Relaxed structures: Fddd Sc2Te3(001) on P3221 SiO2(01-11)

2 cells of Sc2Te3(001) on 3 of SiO2(01-11), with [1-10] along [1-213]; the film is strained by +2.2% and +1.4% in the plane and −0.7% along its normal. The learned potential PET-MAD placed the film on the substrate, for up to three pairs of terminations. DFT then relaxed up to 6 Å on each side of the interface, with the rest of the substrate held and the rest of the film rigid, and the same atoms of each slab alone.

The interface (108 O, 32 Sc, 54 Si and 48 Te atoms), relaxed in r2SCAN+rVV10:
242
Lattice="-2.437 6.8404 0 -12.185 -6.8404 0 0 0 57.6" pbc="T T F"
O -13.514 -1.362 7.188
O -8.64 -1.362 7.188
O -3.766 -1.362 7.188
O -10.377 -3.368 7.987
O -7.94 3.472 7.987
O -3.065 3.472 7.987
Si -9.454 -2.025 8.302
Si -4.58 -2.025 8.302
Si -2.143 4.815 8.302
O -12.298 -5.225 8.452
O -9.861 1.616 8.452
O -4.987 1.616 8.452
Si -10.875 -4.575 8.872
Si -8.438 2.265 8.872
Si -3.564 2.265 8.872
O -12.319 0.99 9.001
O -7.445 0.99 9.001
O -2.571 0.99 9.001
O -10.539 -0.976 9.091
O -5.665 -0.976 9.091
O -3.228 5.864 9.091
Si -10.815 0.562 9.158
Si -5.941 0.562 9.158
Si -1.067 0.562 9.158
O -13.479 -2.534 9.66
O -8.605 -2.534 9.66
O -6.168 4.306 9.66
O -11.085 -4.132 10.433
O -8.648 2.708 10.433
O -3.774 2.708 10.433
O -10.47 0.84 11.103
O -5.596 0.84 11.103
O -0.722 0.84 11.103
Si -13.465 -2.137 11.191
Si -8.591 -2.137 11.191
Si -6.154 4.703 11.191
O -12.473 -0.868 11.475
O -7.599 -0.867 11.475
O -2.725 -0.868 11.475
Si -12.012 -4.604 11.625
Si -9.575 2.236 11.625
Si -4.701 2.236 11.625
O -10.006 -1.704 11.826
O -5.132 -1.704 11.826
O -2.695 5.136 11.826
Si -11.025 -0.511 12.046
Si -6.151 -0.511 12.046
Si -1.277 -0.511 12.046
O -13.042 -3.454 12.054
O -8.168 -3.454 12.054
O -5.731 3.386 12.054
O -11.078 -4.918 12.881
O -8.641 1.922 12.881
O -3.767 1.922 12.881
O -11.078 -0.194 13.621
O -6.204 -0.194 13.621
O -1.33 -0.194 13.621
Si -11.053 -4.657 14.476
Si -8.616 2.183 14.476
Si -3.742 2.183 14.476
O -12.947 -1.725 14.625
O -8.073 -1.725 14.625
O -3.199 -1.725 14.625
O -10.093 -3.396 14.797
O -7.656 3.445 14.797
O -2.782 3.444 14.797
Si -12.012 -0.438 14.912
Si -7.138 -0.438 14.912
Si -2.264 -0.438 14.912
O -12.53 -4.321 15.027
O -10.093 2.519 15.027
O -5.219 2.519 15.027
O -12.947 0.849 15.199
O -8.073 0.849 15.199
O -3.199 0.849 15.199
Si -13.49 -3.06 15.347
Si -8.616 -3.06 15.347
Si -6.179 3.78 15.347
O -11.078 -0.683 16.202
O -6.204 -0.683 16.202
O -1.33 -0.683 16.202
O -13.515 -2.799 16.943
O -8.641 -2.799 16.943
O -6.204 4.042 16.943
Si -11.053 -0.421 17.798
Si -6.179 -0.421 17.798
Si -1.305 -0.421 17.798
O -10.51 -4.33 17.946
O -8.073 2.51 17.946
O -3.199 2.51 17.946
O -10.093 0.84 18.118
O -5.219 0.84 18.118
O -0.345 0.84 18.118
Si -9.575 -3.043 18.233
Si -7.138 3.797 18.233
Si -2.264 3.797 18.233
O -12.53 -0.085 18.348
O -7.656 -0.085 18.348
O -2.782 -0.085 18.348
O -10.51 -1.756 18.521
O -5.636 -1.756 18.521
O -3.199 5.085 18.521
Si -11.053 -5.665 18.669
Si -8.616 1.176 18.669
Si -3.742 1.176 18.669
O -8.641 -3.287 19.524
O -6.204 3.553 19.524
O -1.33 3.553 19.524
O -11.078 -5.403 20.264
O -8.641 1.437 20.264
O -3.767 1.437 20.264
Si -13.445 -3.037 21.123
Si -8.586 -2.986 21.122
Si -6.193 3.789 21.126
O -0.854 -0.116 21.164
O -5.52 -0.12 21.327
O -7.62 -1.716 21.401
Si -12.053 -5.721 21.495
O -12.463 -1.8 21.465
O -5.222 5.032 21.471
O -10.457 -0.072 21.578
Si -9.514 1.246 21.612
Si -4.655 1.214 21.6
O -10.038 -2.659 21.736
O -5.234 -2.723 21.664
O -2.737 4.157 21.676
O -12.911 -4.39 21.834
O -8.04 -4.32 21.831
O -5.659 2.452 21.835
Si -6.149 -1.434 22.013
Si -3.738 5.395 21.974
Si -11.038 -1.463 22.158
O -11.076 -6.188 22.691
O -8.45 1.18 22.814
O -3.734 1.124 22.933
O -6.171 -1.192 23.601
O -3.715 5.699 23.562
O -11.208 -1.398 23.777
Si -11.04 -5.7 24.216
O -10.064 -4.431 24.318
Si -8.557 1.295 24.424
O -8.131 -2.657 24.481
O -12.549 -5.274 24.568
Si -3.715 1.227 24.554
O -5.501 4.106 24.572
O -10.081 1.608 24.842
Si -7.16 -1.407 24.873
O -7.601 2.509 24.925
Si -4.601 5.43 24.891
O -8.122 -0.119 25.017
Si -8.703 -4.025 25.114
O -3.186 -0.171 25.146
O -2.736 2.428 25.079
Si -12.007 -1.393 25.183
O -13.047 -0.086 25.198
O -5.182 1.55 25.168
O -12.897 -2.753 25.321
Si -6.111 2.866 25.41
Si -1.186 2.569 25.514
O -6.326 -1.627 26.206
O -3.697 5.256 26.208
O -11.248 -1.086 26.555
Te -9.19 -3.926 27.503
Sc -12.365 0.117 27.613
Te -0.687 1.392 27.742
Te -6.117 3.724 27.782
Sc -6.017 -1.189 28.049
Sc -3.905 5.505 28.081
Te -8.236 0.631 28.158
Te -13.653 -2.172 29.293
Te -4.371 0.529 29.687
Sc -6.734 2.166 30.127
Sc -11.701 -4.412 30.166
Te -6.86 -2.848 30.202
Sc -9.063 -0.919 30.248
Te -11.623 0.88 30.301
Te -0.803 0.684 31.84
Te -5.457 4.14 31.778
Te -10.591 -2.623 31.989
Sc -5.384 -1.114 31.953
Sc -13.059 -0.939 31.971
Te -7.862 0.653 32.214
Te -6.818 -2.733 34.049
Te -11.668 0.628 34.045
Te -4.357 0.628 34.045
Te -1.944 4.107 34.049
Sc -9.242 -1.053 34.068
Sc -1.931 -1.053 34.068
Sc -8.024 -4.476 36.082
Te -10.456 -2.774 36.081
Sc -12.896 -1.054 36.085
Sc -5.585 -1.054 36.085
Te -8.023 0.673 36.079
Te -0.712 0.673 36.079
Sc -3.15 2.364 36.082
Te -5.582 4.066 36.081
Te -6.841 -2.76 38.12
Sc -9.241 -1.053 38.094
Sc -1.93 -1.053 38.094
Te -11.643 0.653 38.118
Te -4.332 0.653 38.118
Te -1.967 4.08 38.12
Sc -8.023 -4.474 40.209
Te -10.418 -2.766 40.186
Te -8.065 0.662 40.182
Te -0.753 0.662 40.182
Sc -3.15 2.366 40.209
Te -5.544 4.074 40.186
Sc -11.676 -4.474 42.217
Te -6.801 -2.748 42.22
Sc -9.241 -1.054 42.225
Sc -1.93 -1.054 42.225
Te -11.677 0.646 42.225
Te -4.366 0.646 42.225
Sc -6.802 2.366 42.217
Te -1.927 4.092 42.22
Sc -8.023 -4.474 44.236
Sc -3.149 2.367 44.236
Te -10.449 -2.795 44.256
Te -8.034 0.688 44.255
Te -0.723 0.687 44.255
Te -5.575 4.046 44.256
Sc -11.679 -4.474 46.257
Te -6.779 -2.811 46.333
Te -11.702 0.706 46.336
Te -4.391 0.706 46.336
Sc -6.805 2.366 46.257
Te -1.906 4.029 46.333
Te -10.416 -2.667 48.232
Te -8.068 0.567 48.236
Te -0.757 0.567 48.236
Te -5.542 4.174 48.232
Sc -8.023 -4.473 48.441
Sc -12.9 -1.053 48.431
Sc -5.589 -1.053 48.431
Sc -3.149 2.368 48.441
Sc -11.683 -4.471 49.919
Sc -6.809 2.369 49.919
Te -6.633 -2.871 50.451
Te -11.852 0.765 50.452
Te -4.541 0.765 50.452
Te -1.759 3.969 50.451

The strained slab of Fddd Sc2Te3(001) alone (32 Sc and 48 Te atoms), relaxed in r2SCAN+rVV10:
80
Lattice="-2.437 6.8404 0 -12.185 -6.8404 0 0 0 35.84" pbc="T T F"
Te -10.624 -2.653 6.626
Te -7.83 0.54 6.626
Te -0.519 0.54 6.626
Te -5.75 4.187 6.626
Sc -12.883 -1.056 7.115
Sc -5.572 -1.057 7.115
Sc -11.664 -4.476 8.644
Sc -9.227 -1.056 8.637
Sc -1.916 -1.057 8.637
Sc -6.79 2.364 8.644
Te -6.831 -2.856 8.817
Te -11.623 0.742 8.818
Te -4.312 0.742 8.818
Te -1.957 3.984 8.816
Te -10.467 -2.721 10.736
Te -7.986 0.606 10.736
Te -0.675 0.606 10.736
Te -5.593 4.12 10.736
Sc -12.883 -1.058 10.814
Sc -5.572 -1.058 10.814
Te -6.802 -2.738 12.817
Sc -9.225 -1.058 12.835
Sc -1.914 -1.058 12.835
Te -11.652 0.623 12.813
Te -4.341 0.623 12.813
Te -1.928 4.102 12.817
Sc -8.008 -4.481 14.849
Te -10.44 -2.779 14.848
Te -8.007 0.668 14.847
Te -0.696 0.668 14.847
Sc -3.134 2.36 14.849
Te -5.566 4.062 14.848
Sc -12.88 -1.059 14.853
Sc -5.569 -1.059 14.853
Te -6.825 -2.765 16.887
Sc -9.225 -1.058 16.861
Sc -1.914 -1.058 16.861
Te -11.627 0.648 16.886
Te -4.316 0.648 16.886
Te -1.951 4.075 16.887
Te -8.048 0.658 18.95
Te -0.737 0.658 18.95
Sc -8.007 -4.479 18.977
Te -10.402 -2.771 18.953
Sc -3.133 2.361 18.977
Te -5.528 4.07 18.953
Sc -11.66 -4.479 20.984
Te -6.785 -2.753 20.988
Sc -9.225 -1.059 20.992
Sc -1.914 -1.059 20.992
Te -11.661 0.641 20.992
Te -4.349 0.641 20.992
Sc -6.786 2.361 20.984
Te -1.911 4.087 20.988
Sc -8.007 -4.478 23.004
Te -10.433 -2.8 23.023
Te -8.018 0.683 23.022
Te -0.707 0.683 23.022
Sc -3.133 2.362 23.004
Te -5.559 4.041 23.023
Sc -11.663 -4.479 25.025
Sc -6.789 2.362 25.025
Te -6.763 -2.816 25.1
Te -11.686 0.701 25.103
Te -4.375 0.701 25.103
Te -1.889 4.024 25.1
Te -10.4 -2.672 27
Te -8.052 0.562 27.003
Te -0.741 0.562 27.003
Te -5.526 4.169 27
Sc -8.007 -4.477 27.209
Sc -12.883 -1.058 27.198
Sc -5.572 -1.058 27.198
Sc -3.133 2.363 27.209
Sc -11.666 -4.476 28.686
Sc -6.792 2.364 28.686
Te -6.616 -2.876 29.218
Te -11.836 0.761 29.22
Te -4.525 0.761 29.22
Te -1.742 3.964 29.218
